Relaxed surfaces of TiMo2C2 (C2/c)

Miller indices refer to the conventional cell with roughly a = 5.3 Å, b = 9.0 Å, c = 5.3 Å, beta = 110.0°. A slab's termination, or an adsorbate's site, needn't be the most stable one. Unless it was free, the lattice is the bulk crystal's, which may come from another functional.

A (131) slab (16 C, 16 Mo and 8 Ti atoms), relaxed in RPBE:
40
Lattice="6.7749 0 0 2.7559 8.2501 0 0 0 21.2615" pbc="T T F"
C 2.278 0.36 7.272
C 5.103 1.71 7.281
C 3.704 4.53 7.288
C 6.512 5.878 7.292
Ti 5.669 3.818 7.437
Mo 0.325 0.957 7.598
Ti 3.077 2.431 7.555
Mo 1.76 5.268 7.61
Mo 4.525 6.502 7.576
Mo 6.984 7.999 7.566
Mo 5.088 1.743 9.496
C 5.77 3.79 9.51
Ti 6.424 5.844 9.526
Mo 2.373 0.356 9.601
C 7.091 1.041 9.583
Mo 7.756 3.098 9.642
Mo 3.761 4.473 9.577
C 8.458 5.174 9.559
Ti 9.192 7.241 9.589
C 7.159 7.909 9.56
Mo 1.775 5.152 11.619
C 2.372 0.342 11.702
Ti 0.339 1.009 11.673
Ti 3.107 2.407 11.736
C 1.073 3.076 11.702
Mo 5.77 3.777 11.684
C 2.44 7.209 11.678
Mo 7.157 7.894 11.661
C 3.761 4.46 11.751
Mo 4.442 6.507 11.765
Mo 2.547 0.251 13.695
Mo 5.006 1.748 13.685
Mo 0.996 2.982 13.652
Ti 6.453 5.819 13.706
Mo 9.206 7.293 13.664
Ti 3.861 4.432 13.825
C 3.019 2.372 13.969
C 5.827 3.721 13.974
C 4.427 6.54 13.981
C 7.253 7.891 13.99

A (131) slab with H added as an adsorbate (16 C, 1 H, 16 Mo and 8 Ti atoms), relaxed in RPBE with the first 20 atoms held:
41
Lattice="6.7749 0 0 2.7559 8.2501 0 0 0 21.2615" pbc="T T F"
C 2.278 0.36 6.022
C 5.103 1.71 6.031
C 3.704 4.53 6.038
C 6.512 5.878 6.042
Ti 5.669 3.818 6.187
Mo 0.325 0.957 6.348
Ti 3.077 2.431 6.305
Mo 4.525 6.502 6.326
Mo 6.984 7.999 6.316
Mo 1.76 5.268 6.36
Mo 5.088 1.743 8.246
C 7.091 1.041 8.333
C 5.77 3.79 8.26
Mo 3.761 4.473 8.327
C 8.458 5.174 8.309
Ti 6.424 5.844 8.276
Ti 9.192 7.241 8.339
C 7.159 7.909 8.31
Mo 2.373 0.356 8.351
Mo 7.756 3.098 8.392
Ti 0.34 1.004 10.421
Mo 5.767 3.769 10.43
Mo 1.774 5.151 10.371
C 2.441 7.207 10.431
Mo 7.156 7.89 10.408
C 2.374 0.337 10.451
Ti 3.108 2.406 10.479
C 1.075 3.074 10.454
C 3.761 4.456 10.501
Mo 4.448 6.499 10.504
Mo 2.546 0.249 12.445
Mo 5.016 1.74 12.439
Mo 0.988 2.958 12.406
Ti 6.456 5.805 12.446
Mo 9.215 7.312 12.418
H 7.017 1.061 12.625
Ti 3.86 4.435 12.568
C 3.02 2.374 12.713
C 5.819 3.725 12.723
C 4.436 6.531 12.724
C 7.245 7.875 12.736

A (131) slab with H added as an adsorbate (16 C, 1 H, 16 Mo and 8 Ti atoms), relaxed in RPBE with the first 20 atoms held:
41
Lattice="6.7749 0 0 2.7559 8.2501 0 0 0 21.2615" pbc="T T F"
C 2.278 0.36 6.022
C 5.103 1.71 6.031
C 3.704 4.53 6.038
C 6.512 5.878 6.042
Ti 5.669 3.818 6.187
Mo 0.325 0.957 6.348
Ti 3.077 2.431 6.305
Mo 4.525 6.502 6.326
Mo 6.984 7.999 6.316
Mo 1.76 5.268 6.36
Mo 5.088 1.743 8.246
C 7.091 1.041 8.333
C 5.77 3.79 8.26
Mo 3.761 4.473 8.327
C 8.458 5.174 8.309
Ti 6.424 5.844 8.276
Ti 9.192 7.241 8.339
C 7.159 7.909 8.31
Mo 2.373 0.356 8.351
Mo 7.756 3.098 8.392
Ti 0.336 1.004 10.42
C 1.075 3.069 10.45
Mo 5.772 3.771 10.429
Mo 1.771 5.159 10.38
C 2.439 7.206 10.432
Mo 7.157 7.9 10.408
C 2.369 0.34 10.452
Ti 3.114 2.401 10.475
C 3.767 4.457 10.495
Mo 4.448 6.507 10.502
Mo 2.539 0.247 12.446
Mo 5.014 1.747 12.427
Mo 1.013 3.01 12.398
Mo 2.418 7.239 12.426
H 1.784 5.277 12.544
Ti 6.445 5.823 12.456
Ti 3.873 4.432 12.562
C 3.029 2.37 12.71
C 5.837 3.717 12.725
C 4.435 6.539 12.731
C 7.248 7.898 12.74

A (131) slab with OH added as an adsorbate (16 C, 1 H, 16 Mo, 1 O and 8 Ti atoms), relaxed in RPBE with the first 20 atoms held:
42
Lattice="6.7749 0 0 2.7559 8.2501 0 0 0 21.2615" pbc="T T F"
C 2.278 0.36 6.022
C 5.103 1.71 6.031
C 3.704 4.53 6.038
C 6.512 5.878 6.042
Ti 5.669 3.818 6.187
Mo 0.325 0.957 6.348
Ti 3.077 2.431 6.305
Mo 4.525 6.502 6.326
Mo 6.984 7.999 6.316
Mo 1.76 5.268 6.36
Mo 5.088 1.743 8.246
C 7.091 1.041 8.333
C 5.77 3.79 8.26
Mo 3.761 4.473 8.327
C 8.458 5.174 8.309
Ti 6.424 5.844 8.276
Ti 9.192 7.241 8.339
C 7.159 7.909 8.31
Mo 2.373 0.356 8.351
Mo 7.756 3.098 8.392
C 2.367 0.35 10.444
Ti 7.112 1.015 10.413
Mo 1.779 5.137 10.379
C 2.436 7.209 10.415
Mo 7.155 7.914 10.404
Ti 3.084 2.414 10.464
C 1.064 3.07 10.478
Mo 5.76 3.743 10.455
C 3.758 4.46 10.519
Mo 4.442 6.505 10.506
Mo 2.561 0.261 12.432
Mo 5.068 1.748 12.43
Ti 6.386 5.835 12.418
Mo 9.203 7.303 12.386
Mo 1.067 3.167 12.478
C 3.09 2.287 12.599
C 5.82 3.747 12.749
Ti 3.794 4.424 12.651
C 4.39 6.553 12.735
C 7.249 7.878 12.733
O 2.164 4.283 14.011
H 1.779 5.128 14.297

A (131) slab with OH added as an adsorbate (16 C, 1 H, 16 Mo, 1 O and 8 Ti atoms), relaxed in RPBE with the first 20 atoms held:
42
Lattice="6.7749 0 0 2.7559 8.2501 0 0 0 21.2615" pbc="T T F"
C 2.278 0.36 6.022
C 5.103 1.71 6.031
C 3.704 4.53 6.038
C 6.512 5.878 6.042
Ti 5.669 3.818 6.187
Mo 0.325 0.957 6.348
Ti 3.077 2.431 6.305
Mo 4.525 6.502 6.326
Mo 6.984 7.999 6.316
Mo 1.76 5.268 6.36
Mo 5.088 1.743 8.246
C 7.091 1.041 8.333
C 5.77 3.79 8.26
Mo 3.761 4.473 8.327
C 8.458 5.174 8.309
Ti 6.424 5.844 8.276
Ti 9.192 7.241 8.339
C 7.159 7.909 8.31
Mo 2.373 0.356 8.351
Mo 7.756 3.098 8.392
C 2.369 0.332 10.449
Ti 0.341 1.013 10.415
C 1.073 3.07 10.444
Mo 5.774 3.788 10.433
Mo 1.792 5.153 10.378
C 2.43 7.211 10.449
Mo 7.166 7.904 10.414
Ti 3.111 2.397 10.481
C 3.77 4.463 10.505
Mo 4.409 6.522 10.539
Mo 2.523 0.228 12.449
Mo 4.996 1.745 12.412
Mo 7.773 2.994 12.38
Mo 9.127 7.144 12.465
Ti 3.865 4.442 12.584
Ti 6.539 5.796 12.618
C 3.017 2.373 12.7
C 5.821 3.706 12.718
C 7.223 7.948 12.714
C 4.468 6.53 12.752
O 8.333 5.552 13.848
H 8.288 5.867 14.77

A (131) slab with OH added as an adsorbate (16 C, 1 H, 16 Mo, 1 O and 8 Ti atoms), relaxed in RPBE with the first 20 atoms held:
42
Lattice="6.7749 0 0 2.7559 8.2501 0 0 0 21.2615" pbc="T T F"
C 2.278 0.36 6.022
C 5.103 1.71 6.031
C 3.704 4.53 6.038
C 6.512 5.878 6.042
Ti 5.669 3.818 6.187
Mo 0.325 0.957 6.348
Ti 3.077 2.431 6.305
Mo 4.525 6.502 6.326
Mo 6.984 7.999 6.316
Mo 1.76 5.268 6.36
Mo 5.088 1.743 8.246
C 7.091 1.041 8.333
C 5.77 3.79 8.26
Mo 3.761 4.473 8.327
C 8.458 5.174 8.309
Ti 6.424 5.844 8.276
Ti 9.192 7.241 8.339
C 7.159 7.909 8.31
Mo 2.373 0.356 8.351
Mo 7.756 3.098 8.392
C 2.368 0.328 10.446
Ti 7.111 1.01 10.431
Mo 5.764 3.772 10.423
Mo 1.794 5.141 10.375
C 2.42 7.207 10.422
Mo 7.157 7.889 10.403
Ti 3.105 2.402 10.477
C 1.064 3.086 10.45
C 3.771 4.47 10.491
Mo 4.397 6.523 10.536
Mo 2.528 0.253 12.444
Mo 4.983 1.754 12.421
Mo 7.759 2.978 12.396
Mo 9.187 7.309 12.421
Ti 3.851 4.436 12.565
C 3.006 2.376 12.712
C 5.8 3.7 12.683
C 7.228 7.92 12.701
C 4.394 6.553 12.759
Ti 6.458 5.821 12.96
O 6.871 5.672 14.759
H 7.144 6.384 15.355
